Relaxed structures: Pnma Ni2Si(101) on I4/mmm Ba4As2O(110)

2 cells of Ni2Si(101) on 1 of Ba4As2O(110), with [010] along [1-10]; the film is strained by +0.9% and −1.8% in the plane and +0.4% along its normal. The learned potential PET-MAD placed the film on the substrate, for up to three pairs of terminations. DFT then relaxed up to 6 Å on each side of the interface, with the rest of the substrate held and the rest of the film rigid, and the same atoms of each slab alone.

The strained slab of Pnma Ni2Si(101) alone (48 Ni and 24 Si atoms), relaxed in r2SCAN+rVV10:
72
Lattice="7.2635 0 0 -3.6318 8.6211 0 0 0 24" pbc="T T F"
Ni -0.363 7.491 6.619
Ni 3.081 7.487 6.618
Si 1.361 2.896 6.727
Si 4.992 2.632 6.807
Ni 1.359 5.733 6.878
Ni -0.525 3.982 7.004
Ni 3.247 3.985 7.002
Ni -2.272 5.937 6.973
Si 4.993 0.047 7.248
Ni -0.364 1.469 7.259
Ni 3.086 1.471 7.259
Si -2.272 8.386 7.343
Si -0.428 5.917 8.261
Si 3.147 5.916 8.262
Ni 1.362 4.154 8.723
Ni 4.992 4.172 8.72
Ni 1.361 1.494 9.018
Ni 4.993 1.518 9.032
Ni -0.433 8.23 8.983
Ni 3.153 8.23 8.982
Si -0.453 2.866 9.23
Si 3.175 2.866 9.23
Ni -2.271 6.542 9.55
Ni 1.36 6.52 9.582
Ni -0.455 4.873 10.387
Ni 3.175 4.873 10.387
Si -2.273 8.53 10.648
Si 1.359 8.527 10.655
Ni -0.456 1.278 10.904
Ni 3.173 1.278 10.904
Ni 1.361 3.198 10.993
Ni 4.993 3.21 10.995
Ni -0.458 7.27 11.336
Ni 3.178 7.269 11.335
Si -2.272 5.53 11.593
Si 1.36 5.512 11.612
Si -0.455 3.049 12.382
Si 3.176 3.049 12.382
Ni 1.36 1.315 12.653
Ni 4.991 1.315 12.653
Ni -0.456 5.368 13.016
Ni 3.175 5.368 13.016
Ni -2.271 7.278 13.08
Ni 1.361 7.278 13.08
Si 3.177 0.04 13.254
Si 6.809 0.04 13.254
Ni 1.36 3.689 13.588
Ni 4.992 3.689 13.588
Ni -0.455 2.005 14.416
Ni 3.177 2.005 14.416
Si -2.271 5.692 14.789
Si 1.361 5.692 14.789
Ni -0.456 7.07 14.913
Ni 3.176 7.07 14.913
Ni 1.361 0.333 14.969
Ni 4.993 0.333 14.969
Ni -0.456 4.356 15.24
Ni 3.176 4.356 15.24
Si 1.361 2.67 15.701
Si 4.993 2.67 15.701
Si 3.177 0.068 16.596
Si 6.809 0.068 16.596
Ni -2.272 7.144 16.699
Ni 1.36 7.144 16.699
Ni -0.454 2.71 17.047
Ni 3.177 2.71 17.047
Ni 1.359 4.584 16.967
Ni 4.991 4.584 16.967
Si -0.456 5.844 17.127
Si 3.176 5.844 17.127
Ni 1.36 1.078 17.343
Ni 4.992 1.078 17.343

The interface (14 As, 28 Ba, 48 Ni, 7 O and 24 Si atoms), relaxed in r2SCAN+rVV10:
121
Lattice="7.2635 0 0 -3.6318 8.6211 0 0 0 51.2" pbc="T T F"
Ba 1.386 8.48 6.814
O 3.336 8.258 8.217
As 3.864 2.342 8.603
Ba 0.071 3.027 8.624
Ba 3.738 5.648 8.562
As 0.127 6.152 8.62
Ba -1.674 8.591 9.831
Ba 1.99 8.596 10.367
O -0.049 8.448 11.913
As 0.088 2.339 11.98
Ba 3.587 3.022 12.003
Ba -0.054 5.652 12.041
As 3.692 6.251 12.037
Ba 1.816 0 13.77
Ba 5.448 0 13.77
O 0 0 15.586
As 3.632 2.341 15.586
Ba 0 3.02 15.586
Ba 3.632 5.601 15.586
As 0 6.28 15.586
Ba 1.816 0 17.402
Ba 5.448 0 17.402
O 3.632 0 19.218
As 0 2.341 19.218
Ba 3.632 3.02 19.218
Ba 0 5.601 19.218
As 3.632 6.28 19.218
Ba 1.816 0 21.034
Ba 5.448 0 21.034
O 0 0 22.85
As 3.632 2.341 22.85
Ba 0 3.02 22.85
Ba 3.632 5.601 22.85
As 0 6.28 22.85
Ba 1.816 0 24.666
Ba 5.448 0 24.666
As 0.119 2.418 26.183
Ba 3.413 3.258 26.323
Ba -0.073 5.682 26.365
As 3.629 6.427 26.583
O -0.052 8.268 26.59
Ba 5.631 0.52 27.999
Ba -1.749 8.572 28.552
As 3.509 2.663 29.474
O 7.033 0.412 30.036
Ba 3.648 5.683 30.325
Ba 0.508 2.769 30.761
As -0.186 6.128 31.161
Ba 4.873 0.631 31.467
Si -0.722 7.148 33.205
Ni 1.131 5.388 33.318
Si 2.961 7.069 33.387
Ni 4.702 5.374 33.537
Si 2.906 3.998 33.783
Ni 2.883 0.738 33.928
Ni 1.079 2.726 33.859
Ni 4.783 2.793 33.864
Ni 6.614 0.7 33.959
Si -0.684 4.071 33.989
Ni 1.096 7.649 34.503
Ni -2.487 7.658 34.497
Ni -0.694 6.014 35.244
Si 4.738 1.109 35.326
Ni 2.912 5.917 35.335
Si 1.129 1.106 35.418
Ni 2.94 2.536 35.631
Ni -0.702 2.462 35.711
Ni 1.079 4.361 35.791
Ni 4.78 4.37 35.86
Ni -0.684 8.425 36.284
Ni 2.926 8.383 36.26
Si 1.106 6.638 36.522
Si -2.516 6.654 36.505
Si -0.695 4.131 37.249
Si 2.928 4.147 37.226
Ni 1.14 2.39 37.437
Ni 4.731 2.365 37.43
Ni -0.709 6.441 37.895
Ni 2.936 6.443 37.912
Ni -2.519 8.382 37.984
Ni 1.129 8.374 37.991
Si 6.566 1.165 38.135
Si 2.937 1.15 38.169
Ni 1.116 4.791 38.463
Ni 4.747 4.783 38.473
Ni -0.7 3.136 39.318
Ni 2.932 3.136 39.318
Si -2.517 6.792 39.649
Si 1.115 6.792 39.649
Ni 1.114 1.476 39.827
Ni 4.745 1.476 39.827
Ni -0.701 8.169 39.791
Ni 2.931 8.169 39.791
Ni -0.703 5.542 40.259
Ni 2.929 5.542 40.259
Si 1.116 3.792 40.536
Si 4.748 3.792 40.536
Si 2.93 1.356 41.21
Si 6.562 1.356 41.21
Ni -2.517 8.225 41.516
Ni 1.115 8.225 41.516
Ni -0.701 3.676 41.919
Ni 2.93 3.676 41.919
Ni 1.114 5.544 42.026
Ni 4.746 5.544 42.026
Ni 1.114 2.03 42.393
Ni 4.746 2.03 42.393
Si -0.701 6.902 42.352
Si 2.931 6.902 42.352
Ni 2.932 0.335 43.266
Ni 6.563 0.335 43.266
Si 1.117 3.949 43.784
Si 4.749 3.949 43.784
Ni -2.515 7.284 43.821
Ni 1.117 7.284 43.821
Ni -0.699 5.242 43.859
Ni 2.933 5.242 43.859
Ni -0.7 2.583 44.16
Ni 2.932 2.583 44.16
Si 1.116 0.952 44.445
Si 4.748 0.952 44.445

The strained slab of Pnma Ni2Si(101) alone (48 Ni and 24 Si atoms), relaxed in r2SCAN+rVV10:
72
Lattice="7.2635 0 0 -3.6318 8.6211 0 0 0 25.6" pbc="T T F"
Si -0.718 7.102 7.238
Si 2.913 7.102 7.238
Ni 1.1 5.476 7.456
Ni 4.732 5.476 7.456
Ni 1.101 2.836 7.726
Ni 4.733 2.836 7.726
Ni 2.916 0.728 7.799
Ni 6.547 0.728 7.799
Si -0.715 4.118 7.778
Si 2.917 4.118 7.777
Ni -2.533 7.697 8.416
Ni 1.098 7.697 8.417
Si 1.1 1.171 9.219
Si 4.732 1.171 9.22
Ni -0.717 6.006 9.261
Ni 2.914 6.006 9.261
Ni -0.715 2.549 9.533
Ni 2.917 2.549 9.533
Ni 1.098 4.388 9.743
Ni 4.73 4.388 9.743
Ni -0.717 8.482 10.169
Ni 2.915 8.482 10.169
Si -2.533 6.697 10.44
Si 1.099 6.696 10.44
Si -0.717 4.164 11.144
Si 2.915 4.164 11.144
Ni 1.101 2.39 11.318
Ni 4.732 2.39 11.318
Ni -0.716 6.49 11.828
Ni 2.916 6.49 11.828
Ni -2.532 8.424 11.902
Ni 1.1 8.424 11.901
Si 2.916 1.2 12.07
Si 6.548 1.201 12.07
Ni 1.099 4.822 12.369
Ni 4.731 4.822 12.369
Ni -0.719 3.182 13.232
Ni 2.913 3.182 13.232
Si -2.536 6.838 13.562
Si 1.096 6.838 13.562
Ni 1.094 1.523 13.741
Ni 4.726 1.523 13.741
Ni -0.72 8.215 13.705
Ni 2.912 8.215 13.705
Ni -0.722 5.588 14.173
Ni 2.909 5.588 14.173
Si 1.097 3.838 14.45
Si 4.729 3.838 14.45
Si 2.911 1.402 15.124
Si 6.543 1.402 15.124
Ni -2.536 8.272 15.429
Ni 1.096 8.272 15.429
Ni -0.721 3.723 15.833
Ni 2.911 3.723 15.833
Ni 1.095 5.59 15.94
Ni 4.726 5.59 15.94
Ni 1.095 2.076 16.307
Ni 4.727 2.076 16.307
Si -0.72 6.949 16.266
Si 2.912 6.949 16.266
Ni 2.913 0.382 17.18
Ni 6.544 0.382 17.18
Si 1.098 3.995 17.698
Si 4.73 3.995 17.698
Ni -2.534 7.331 17.735
Ni 1.097 7.331 17.735
Ni -0.718 5.289 17.773
Ni 2.914 5.289 17.773
Ni -0.719 2.629 18.074
Ni 2.912 2.629 18.074
Si 1.097 0.999 18.359
Si 4.729 0.999 18.359

The interface (14 As, 28 Ba, 48 Ni, 7 O and 24 Si atoms), relaxed in r2SCAN+rVV10:
121
Lattice="7.2635 0 0 -3.6318 8.6211 0 0 0 51.2" pbc="T T F"
Ba 1.386 8.48 6.843
O 3.336 8.258 8.245
As 3.864 2.342 8.631
Ba 3.738 5.648 8.591
As 0.127 6.152 8.648
Ba 0.071 3.027 8.652
Ba -1.674 8.591 9.859
Ba 1.99 8.596 10.395
O -0.049 8.448 11.941
As 0.088 2.339 12.009
Ba 3.587 3.022 12.031
Ba -0.054 5.652 12.069
As 3.692 6.251 12.065
Ba 1.816 0 13.799
Ba 5.448 0 13.799
O 0 0 15.614
As 3.632 2.341 15.614
Ba 0 3.02 15.614
Ba 3.632 5.601 15.614
As 0 6.28 15.614
Ba 1.816 0 17.43
Ba 5.448 0 17.43
O 3.632 0 19.246
As 0 2.341 19.246
Ba 3.632 3.02 19.246
Ba 0 5.601 19.246
As 3.632 6.28 19.246
Ba 1.816 0 21.062
Ba 5.448 0 21.062
O 0 0 22.878
As 3.632 2.341 22.878
Ba 0 3.02 22.878
Ba 3.632 5.601 22.878
As 0 6.28 22.878
Ba 1.816 0 24.694
Ba 5.448 0 24.694
Ba -0.107 5.578 26.216
As 0.106 2.314 26.417
As 3.649 6.281 26.379
Ba 3.44 3.135 26.636
O -0.076 8.144 26.593
Ba 5.665 0.121 27.956
Ba -1.625 8.181 28.697
As 3.506 2.478 29.856
O 3.429 8.376 29.862
Ba 0.183 2.58 30.143
Ba 3.596 5.773 30.55
As -0.288 5.53 31.219
Ba 1.202 8.493 31.34
Si 3.262 3.062 32.382
Ni 1.336 4.393 32.933
Ni 5.137 4.343 33.05
Si -0.382 2.916 33.301
Ni -0.46 6.48 33.318
Ni 3.258 6.817 33.524
Si 6.986 0.413 33.563
Ni 1.65 1.871 33.569
Ni 4.853 1.883 33.617
Si 3.183 0.049 33.992
Si -2.251 6.066 34.645
Si 1.434 6.095 34.562
Ni 3.206 4.407 34.69
Ni -0.386 4.488 34.957
Ni 1.573 8.448 35.119
Ni -2.357 8.449 35.206
Ni 3.231 1.812 35.436
Ni -0.405 1.864 35.382
Si 1.431 3.19 35.552
Si 5.027 3.216 35.559
Ni -0.393 6.871 35.788
Ni 3.219 6.741 35.98
Ni 1.41 5.157 36.689
Ni 5.036 5.151 36.732
Si 3.218 0.184 36.974
Si 6.849 0.175 36.951
Ni 1.4 1.546 37.206
Ni 5.041 1.54 37.196
Ni -0.409 3.522 37.291
Ni 3.219 3.507 37.252
Ni -2.212 7.542 37.623
Ni 1.389 7.546 37.611
Si -0.402 5.841 37.877
Si 3.213 5.759 37.972
Si 1.405 3.346 38.669
Si 5.037 3.346 38.669
Ni -0.411 1.61 38.955
Ni 3.221 1.61 38.955
Ni -2.228 5.648 39.325
Ni 1.404 5.648 39.325
Ni -0.41 7.552 39.375
Ni 3.221 7.552 39.375
Si 1.406 0.326 39.516
Si 5.038 0.326 39.516
Ni -0.411 3.97 39.919
Ni 3.221 3.97 39.919
Ni 1.406 2.303 40.721
Ni 5.038 2.303 40.721
Si -0.41 5.986 41.099
Si 3.222 5.986 41.099
Ni 3.221 0.63 41.205
Ni 6.853 0.63 41.205
Ni -2.227 7.383 41.23
Ni 1.405 7.383 41.23
Ni 1.405 4.659 41.585
Ni 5.036 4.659 41.585
Si -0.409 2.922 42.056
Si 3.222 2.922 42.056
Si 1.406 0.699 42.604
Si 5.038 0.699 42.604
Ni -0.412 7.456 42.99
Ni 3.22 7.456 42.99
Ni -0.411 4.857 43.278
Ni 3.22 4.857 43.278
Ni 1.406 2.964 43.396
Ni 5.038 2.964 43.396
Si -2.227 6.14 43.489
Si 1.405 6.14 43.489
Ni -0.411 1.255 43.788
Ni 3.221 1.255 43.788
Ni -2.23 8.193 44.455
Ni 1.402 8.193 44.455

The strained slab of Pnma Ni2Si(101) alone (48 Ni and 24 Si atoms), relaxed in r2SCAN+rVV10:
72
Lattice="7.2635 0 0 -3.6318 8.6211 0 0 0 25.6" pbc="T T F"
Si -0.479 3.091 7.03
Si 3.153 3.085 7.032
Ni 1.339 4.361 7.266
Ni 4.967 4.361 7.266
Ni 1.336 1.852 7.548
Ni 4.973 1.852 7.548
Ni -0.48 6.781 7.48
Ni 3.152 6.772 7.477
Si 3.156 0.375 7.553
Si 6.787 0.367 7.561
Si -2.295 6.191 8.654
Si 1.336 6.191 8.654
Ni -0.479 4.6 8.912
Ni 3.153 4.599 8.915
Ni -2.286 8.481 9.048
Ni 1.339 8.481 9.048
Ni -0.478 1.917 9.284
Ni 3.154 1.917 9.284
Si 1.337 3.275 9.49
Si 4.969 3.275 9.49
Ni -0.477 6.88 9.963
Ni 3.155 6.881 9.96
Ni 1.335 5.201 10.726
Ni 4.967 5.201 10.726
Si 3.15 0.288 10.874
Si 6.782 0.288 10.874
Ni 1.334 1.631 11.121
Ni 4.966 1.631 11.121
Ni -0.482 3.542 11.238
Ni 3.15 3.543 11.239
Ni -2.296 7.643 11.596
Ni 1.336 7.643 11.596
Si -0.481 5.836 11.932
Si 3.151 5.838 11.931
Si 1.335 3.409 12.641
Si 4.967 3.409 12.641
Ni -0.481 1.672 12.927
Ni 3.151 1.672 12.927
Ni -2.298 5.71 13.297
Ni 1.334 5.71 13.297
Ni -0.48 7.614 13.347
Ni 3.151 7.614 13.347
Si 1.336 0.388 13.488
Si 4.968 0.388 13.488
Ni -0.481 4.032 13.891
Ni 3.151 4.032 13.891
Ni 1.336 2.365 14.693
Ni 4.968 2.365 14.693
Si -0.48 6.048 15.07
Si 3.152 6.048 15.07
Ni 3.151 0.692 15.176
Ni 6.783 0.692 15.176
Ni -2.297 7.445 15.202
Ni 1.335 7.445 15.202
Ni 1.335 4.721 15.557
Ni 4.966 4.721 15.557
Si -0.479 2.985 16.027
Si 3.152 2.985 16.027
Si 1.336 0.762 16.576
Si 4.968 0.762 16.576
Ni -0.482 7.518 16.962
Ni 3.15 7.518 16.962
Ni -0.481 4.919 17.25
Ni 3.15 4.919 17.25
Ni 1.336 3.027 17.368
Ni 4.968 3.027 17.368
Si -2.297 6.202 17.461
Si 1.335 6.202 17.461
Ni -0.481 1.317 17.76
Ni 3.151 1.317 17.76
Ni -2.3 8.255 18.426
Ni 1.332 8.255 18.426
